Relaxed structures from a DFT study of Hf on In's site next to a vacancy of In in In2O3 (Ia-3); on the In site with 6 O at 2.18 Å and the In site with 6 O at 2.13 to 2.23 Å

They can include metastable forms, forms that only their symmetry keeps from distorting, and reference structures, such as a clean host or a free molecule. Many lattices were held, and may come from another functional. Learned potentials proposed many of the starting structures, and made any amorphous part.

A supercell with the defect (1 Hf, 62 In and 96 O atoms, charge -2), relaxed in r2SCAN:
159
Lattice="0 -10.157 -10.157 0 -10.157 10.157 -10.157 0 10.157" pbc="T T T"
In -2.158 -10.126 -7.665
In -0.015 -7.617 -7.279
O -0.941 -11.573 -6.346
O -1.42 -8.816 -5.962
In -2.519 -12.334 -5.085
O -1.427 -13.894 -4.099
O -3.682 -8.809 -4.091
O -4.103 -11.583 -3.734
O -0.969 -6.493 -3.726
O -1.332 -11.122 -3.611
In -2.175 -15.24 -2.525
In -2.882 -10.156 -2.534
In -2.204 -5.076 -2.535
In -5.074 -12.677 -2.18
In -0.001 -7.616 -2.198
O -6.371 -11.016 -1.483
O -3.731 -14.257 -1.43
O -1.341 -9.185 -1.418
O -0.955 -13.78 -1.329
O -4.103 -8.722 -1.335
O -0.983 -3.658 -1.339
O -1.416 -16.514 -0.951
O -3.638 -11.49 -0.962
O -1.432 -6.429 -0.977
In -5.075 -15.232 0.001
In -2.532 -13.043 -0.001
In -5.065 -10.144 0.011
In -2.537 -7.958 0.006
In -5.08 -5.081 0
In -0.013 -5.094 0.002
In -2.546 -2.871 0.02
In -7.66 -12.341 0.069
O -3.664 -16.585 0.942
O -1.425 -11.497 0.969
O -6.498 -8.815 0.988
O -3.66 -6.433 0.972
O -1.597 -1.468 1.157
O -4.092 -13.821 1.343
O -5.971 -11.577 1.315
O -0.972 -8.74 1.342
O -4.138 -3.682 1.35
O -1.332 -14.264 1.435
O -3.728 -9.18 1.435
O -6.412 -6.049 1.424
O -1.344 -4.194 1.418
O -1.149 -18.712 1.463
O -8.697 -11.315 1.598
In -5.083 -7.618 2.206
In -0.04 -2.499 2.172
In -2.88 -15.267 2.521
In -7.293 -10.169 2.545
In -2.197 -10.163 2.538
In -2.884 -5.086 2.542
In -5.072 -12.699 2.876
In -0.005 -7.621 2.882
In -5.05 -2.524 2.879
O -6.424 -14.276 3.644
O -4.116 -16.674 3.732
O -1.347 -16.176 3.681
O -9.211 -13.828 3.729
O -0.968 -11.593 3.731
O -3.726 -11.132 3.654
O -8.81 -9.16 3.675
O -6.047 -8.737 3.741
O -4.112 -6.501 3.748
O -1.348 -6.067 3.665
O -6.411 -4.105 3.659
O -3.726 -0.948 3.664
O -3.654 -13.906 4.104
O -6.475 -11.51 4.123
O -1.432 -8.824 4.108
O -8.733 -6.404 4.11
O -3.643 -3.733 4.118
In -2.54 -17.431 5.085
In -5.085 -15.248 5.066
In 0 -15.231 5.078
In -7.632 -13.041 5.052
In -2.54 -12.365 5.079
In -5.077 -10.157 5.078
In -0.01 -10.164 5.062
In -10.152 -10.149 5.09
In -7.619 -7.95 5.077
In -2.53 -7.276 5.102
In -5.071 -5.068 5.088
In -0.003 -5.077 5.076
In -7.614 -2.868 5.074
In -5.068 -0.003 5.068
O -6.508 -16.612 6.048
O -1.426 -13.901 6.05
O -3.674 -8.811 6.026
O -8.717 -11.498 6.056
O -6.507 -6.403 6.052
O -6.047 -13.826 6.41
O -4.102 -11.582 6.41
O -9.178 -8.725 6.433
O -0.94 -6.5 6.419
O -6.047 -3.636 6.428
O -6.453 -19.425 6.513
O -3.745 -16.206 6.502
O -8.81 -14.262 6.5
O -1.324 -11.156 6.491
O -6.425 -9.182 6.499
O -3.732 -6.041 6.513
O -8.813 -4.095 6.483
In -5.097 -17.791 7.278
In -10.153 -12.692 7.275
In -0.004 -12.705 7.296
In -5.084 -7.612 7.278
In -7.278 -15.243 7.616
In -7.956 -10.153 7.617
In -2.866 -10.143 7.619
In -7.278 -5.04 7.634
In -5.074 -12.699 7.949
In -10.145 -17.811 7.983
O -1.437 -9.017 8.563
O -8.914 -1.579 8.639
O -8.817 -16.191 8.735
O -3.743 -14.27 8.737
O -6.428 -11.137 8.722
O -8.821 -6.044 8.718
O -6.033 -16.65 8.811
O -9.185 -11.577 8.82
O -4.178 -8.736 8.815
O -6.063 -6.472 8.81
O -8.478 -18.921 8.939
O -6.507 -13.896 9.178
O -3.669 -11.504 9.158
O -8.735 -8.815 9.186
O -6.482 -3.686 9.209
In -5.083 -10.164 10.147
In -2.492 -8 10.129
In -7.616 -17.451 10.151
In -10.15 -15.24 10.163
In -7.617 -12.358 10.151
In -10.155 -10.157 10.156
In -7.62 -7.27 10.155
O -8.724 -13.894 11.13
O -6.541 -8.825 11.122
O -8.744 -3.813 11.101
O -9.157 -16.659 11.496
O -6.057 -11.596 11.491
O -9.192 -6.546 11.49
O -8.821 -11.131 11.579
O -3.805 -9.216 11.574
O -6.422 -6.052 11.583
In -10.153 -12.7 12.349
In -5.069 -7.635 12.328
In -7.949 -15.238 12.696
In -7.274 -10.16 12.686
In -7.982 -5.079 12.683
O -8.825 -9.197 13.786
O -9.179 -13.798 13.893
O -6.054 -8.73 13.9
O -6.496 -11.499 14.251
O -8.731 -6.429 14.264
In -7.63 -7.983 15.224
O -8.684 -11.428 16.181
O -9.171 -8.787 16.556
Hf -7.978 -10.191 17.827
